Relaxed structures from a DFT study of N2H4 adsorbed on bare Ge(100), with buckled dimers (p(2×2))

They can include metastable forms and reference structures, such as a clean host or a free molecule. Learned potentials proposed many of the starting structures, and made any amorphous part.

A slab (Ge56H20N2), relaxed in r2SCAN+rVV10 with the first 32 atoms held:
78
Lattice="11.3135 0 0 0 11.3135 0 0 0 27" pbc="T T F"
H 3.683 0.842 5.007
H 9.322 0.855 5
H 4.815 1.974 5.007
H 10.459 1.992 5
H 0.855 3.665 5
H 6.498 3.683 5.007
H 1.992 4.802 5
H 7.63 4.815 5.007
H 3.665 6.511 5
H 9.34 6.498 5.007
H 4.802 7.649 5
H 10.472 7.63 5.007
H 0.842 9.34 5.007
H 6.511 9.322 5
H 1.974 10.472 5.007
H 7.649 10.459 5
Ge 2.828 0 5.938
Ge 8.485 0 5.938
Ge 0 2.828 5.938
Ge 5.657 2.828 5.938
Ge 2.828 5.657 5.938
Ge 8.485 5.657 5.938
Ge 0 8.485 5.938
Ge 5.657 8.485 5.938
Ge 1.414 1.414 7.353
Ge 7.071 1.414 7.353
Ge 4.243 4.243 7.353
Ge 9.899 4.243 7.353
Ge 1.414 7.071 7.353
Ge 7.071 7.071 7.353
Ge 4.243 9.899 7.353
Ge 9.899 9.899 7.353
Ge 11.304 0.009 8.761
Ge 8.528 2.784 8.761
Ge 2.786 2.87 8.761
Ge 0.015 5.647 8.757
Ge 5.649 5.664 8.761
Ge 2.871 8.441 8.761
Ge 8.443 8.529 8.761
Ge 5.667 11.301 8.757
Ge 4.229 1.433 10.077
Ge 7.095 4.221 10.083
Ge 9.885 7.089 10.073
Ge 1.435 9.878 10.083
Ge 9.918 1.392 10.264
Ge 1.393 4.261 10.265
Ge 4.262 7.05 10.262
Ge 7.051 9.923 10.263
Ge 8.485 5.676 11.45
Ge 2.826 0.006 11.463
Ge 5.641 2.834 11.457
Ge 11.308 8.49 11.467
Ge 8.475 0.01 11.728
Ge 11.299 2.838 11.724
Ge 2.828 5.655 11.722
Ge 5.659 8.487 11.716
Ge 4.237 4.088 13.028
Ge 7.228 7.08 13.015
Ge 1.55 1.439 13.056
Ge 7.094 1.59 13.058
Ge 9.725 4.224 13.054
Ge 1.437 7.222 13.055
Ge 9.856 9.745 13.067
Ge 4.09 9.874 13.051
Ge 4.959 0.702 13.831
Ge 10.605 6.357 13.835
Ge 0.687 10.61 13.861
Ge 6.282 5.04 14.02
Ge 3.269 2.39 14.628
Ge 8.905 8.027 14.648
Ge 8.036 3.284 14.672
Ge 2.394 8.92 14.658
N 5.692 5.65 15.933
H 4.868 6.247 15.874
H 6.426 6.231 16.337
H 4.634 4.062 16.486
H 6.205 3.983 16.863
N 5.395 4.606 16.901

A slab (Ge56H20N2), relaxed in r2SCAN+rVV10 with the first 32 atoms held:
78
Lattice="11.3135 0 0 0 11.3135 0 0 0 27" pbc="T T F"
H 3.683 0.842 5.007
H 9.322 0.855 5
H 4.815 1.974 5.007
H 10.459 1.992 5
H 0.855 3.665 5
H 6.498 3.683 5.007
H 1.992 4.802 5
H 7.63 4.815 5.007
H 3.665 6.511 5
H 9.34 6.498 5.007
H 4.802 7.649 5
H 10.472 7.63 5.007
H 0.842 9.34 5.007
H 6.511 9.322 5
H 1.974 10.472 5.007
H 7.649 10.459 5
Ge 2.828 0 5.938
Ge 8.485 0 5.938
Ge 0 2.828 5.938
Ge 5.657 2.828 5.938
Ge 2.828 5.657 5.938
Ge 8.485 5.657 5.938
Ge 0 8.485 5.938
Ge 5.657 8.485 5.938
Ge 1.414 1.414 7.353
Ge 7.071 1.414 7.353
Ge 4.243 4.243 7.353
Ge 9.899 4.243 7.353
Ge 1.414 7.071 7.353
Ge 7.071 7.071 7.353
Ge 4.243 9.899 7.353
Ge 9.899 9.899 7.353
Ge 11.303 0.01 8.761
Ge 8.528 2.786 8.761
Ge 2.785 2.872 8.76
Ge 0.013 5.648 8.757
Ge 5.649 5.665 8.762
Ge 2.87 8.443 8.762
Ge 8.442 8.528 8.76
Ge 5.665 11.3 8.757
Ge 4.225 1.432 10.074
Ge 7.093 4.221 10.084
Ge 9.882 7.088 10.074
Ge 1.433 9.88 10.085
Ge 9.919 1.393 10.265
Ge 1.393 4.266 10.262
Ge 4.262 7.052 10.263
Ge 7.048 9.92 10.262
Ge 2.822 0.011 11.466
Ge 5.638 2.831 11.454
Ge 8.483 5.676 11.454
Ge 11.302 8.491 11.466
Ge 8.47 0.01 11.722
Ge 11.303 2.843 11.721
Ge 2.828 5.657 11.723
Ge 5.656 8.485 11.722
Ge 4.237 4.087 13.027
Ge 7.225 7.076 13.026
Ge 1.562 1.462 13.061
Ge 7.092 1.587 13.053
Ge 9.725 4.219 13.053
Ge 1.432 7.226 13.055
Ge 9.851 9.75 13.062
Ge 4.086 9.879 13.055
Ge 4.957 0.709 13.836
Ge 10.602 6.354 13.835
Ge 0.674 10.638 13.845
Ge 6.294 5.019 14.015
Ge 2.36 8.95 14.649
Ge 3.278 2.405 14.651
Ge 8.046 3.266 14.675
Ge 8.907 8.033 14.651
H 3.858 6.247 15.555
H 4.964 7.421 15.555
N 5.705 5.612 15.927
N 4.655 6.605 16.082
H 5.407 4.789 16.448
H 6.522 5.972 16.418

A slab (Ge56H20N2), relaxed in r2SCAN+rVV10 with the first 32 atoms held:
78
Lattice="11.3135 0 0 0 11.3135 0 0 0 27" pbc="T T F"
H 3.683 0.842 5.007
H 9.322 0.855 5
H 4.815 1.974 5.007
H 10.459 1.992 5
H 0.855 3.665 5
H 6.498 3.683 5.007
H 1.992 4.802 5
H 7.63 4.815 5.007
H 3.665 6.511 5
H 9.34 6.498 5.007
H 4.802 7.649 5
H 10.472 7.63 5.007
H 0.842 9.34 5.007
H 6.511 9.322 5
H 1.974 10.472 5.007
H 7.649 10.459 5
Ge 2.828 0 5.938
Ge 8.485 0 5.938
Ge 0 2.828 5.938
Ge 5.657 2.828 5.938
Ge 2.828 5.657 5.938
Ge 8.485 5.657 5.938
Ge 0 8.485 5.938
Ge 5.657 8.485 5.938
Ge 1.414 1.414 7.353
Ge 7.071 1.414 7.353
Ge 4.243 4.243 7.353
Ge 9.899 4.243 7.353
Ge 1.414 7.071 7.353
Ge 7.071 7.071 7.353
Ge 4.243 9.899 7.353
Ge 9.899 9.899 7.353
Ge 11.303 0.009 8.762
Ge 8.528 2.785 8.76
Ge 2.785 2.873 8.761
Ge 0.015 5.649 8.755
Ge 5.647 5.665 8.761
Ge 2.869 8.442 8.762
Ge 8.442 8.529 8.761
Ge 5.664 11.302 8.756
Ge 4.223 1.431 10.075
Ge 7.088 4.215 10.081
Ge 9.885 7.089 10.072
Ge 1.429 9.876 10.087
Ge 9.92 1.395 10.265
Ge 1.396 4.271 10.265
Ge 4.259 7.05 10.263
Ge 7.047 9.925 10.261
Ge 8.486 5.669 11.44
Ge 2.819 0.007 11.464
Ge 5.63 2.832 11.458
Ge 11.303 8.486 11.475
Ge 8.469 0.015 11.723
Ge 11.304 2.846 11.719
Ge 2.829 5.66 11.733
Ge 5.654 8.489 11.716
Ge 4.234 4.088 13.038
Ge 9.729 4.227 13.049
Ge 7.23 7.073 13.004
Ge 1.563 1.467 13.056
Ge 7.097 1.594 13.057
Ge 1.44 7.231 13.073
Ge 9.845 9.753 13.063
Ge 4.088 9.886 13.055
Ge 4.96 0.716 13.831
Ge 10.607 6.36 13.838
Ge 0.668 10.65 13.838
Ge 6.303 5.015 13.998
Ge 8.897 8.029 14.643
Ge 3.278 2.404 14.655
Ge 8.053 3.276 14.68
Ge 2.352 8.97 14.653
H 4.688 7.152 14.942
N 4.564 6.583 15.777
N 5.718 5.734 15.882
H 6.537 6.197 16.282
H 5.474 4.935 16.462
H 4.528 7.218 16.57
